Computed properties of Cr4AgZnSe8 (F-43m)

The starting structure is a guess, made by putting other elements into another crystal's structure, and relaxing or resizing it with learned potentials.

How was it computed?
Our DFT code relaxed the cell in r2SCAN, with our DFT code's soft PAW datasets, plane waves to 500 eV, Gaussian smearing of 0.1 eV. A copy was also relaxed with the hybrid HSE06 (our DFT code) and PBEsol (our DFT code).

Computing times, on virtual CPUs of a shared AMD EPYC server
Method | k-points | One run
r2SCAN (our DFT code) | 5×5×5 | 2.4 min on 1 CPU
PBEsol (our DFT code) | 5×5×5 | 90 s on 1 CPU
TPSS (VASP) | 5×5×5 | not given
HSE06 (our DFT code) | 5×5×5 | 89 s on 16 CPUs
PBEsol+DMFT (w2dynamics) | 6×6×6 | not given
One run is the wall time to compute the 14-atom cell from scratch, at fixed geometry with those k-points, plus any analysis of its bands, orbitals and charges, which differs between methods. DMFT's k-points and times are for primitive cells, which can have fewer atoms, and one run covers its bands and all the iterations of its loop.

HSE06 tends to make a metal's bands too wide and its moments too large, so a GGA is often nearer to measurement. Bulk Cr4AgZnSe8 was computed with parallel spins. At its relaxed geometry under PBEsol, the lower of two antiparallel starts ends within 15 meV per magnetic atom, so the true order is left open. The k-mesh alone can make changes of about 3% in the density of states, so its trend here is hardly resolved.

Where are the atoms?
The crystal is cubic (F-43m). Its primitive cell in POSCAR format:
Cr4AgZnSe8
1.0
0 5.3041 5.3041
5.3041 0 5.3041
5.3041 5.3041 0
Cr Zn Se Ag
4 1 8 1
Direct
0.3741 0.8776 0.3741
0.3741 0.3741 0.8776
0.3741 0.3741 0.3741
0.8776 0.3741 0.3741
0.75 0.75 0.75
0.6156 0.1533 0.6156
0.6156 0.6156 0.1533
0.6156 0.6156 0.6156
0.1533 0.6156 0.6156
0.1382 0.5854 0.1382
0.1382 0.1382 0.5854
0.1382 0.1382 0.1382
0.5854 0.1382 0.1382
0 0 0

What is known of its stability?
At 0 K, PBEsol finds no imaginary vibration at the zone centre.

What does the calculation predict?
Method | Formation energy (eV/atom) | Spin moment per atom (μB) | Volume per atom (Å³) | Bulk modulus (GPa)
r2SCAN | −0.755 | 0.81 | 21.32 | 75
HSE06 | −0.770 | 0.80 | 21.44 | n/a
PBEsol | −0.459 | 0.79 | 20.43 | 80

It has no band gap in r2SCAN. It has none in HSE06 either. Dynamical mean-field theory (PBEsol+DMFT in w2dynamics; U = 4.5 eV and J = 0.7 eV on Cr d; a static U of 3 eV on Se p) describes the paramagnet at 600 K. Such results depend on U and J, and some true Mott insulators stay metals. The paramagnet is a bad metal with frozen moments, and no quasiparticles at the Fermi level. It has unscreened d moments of up to 3.2 μB.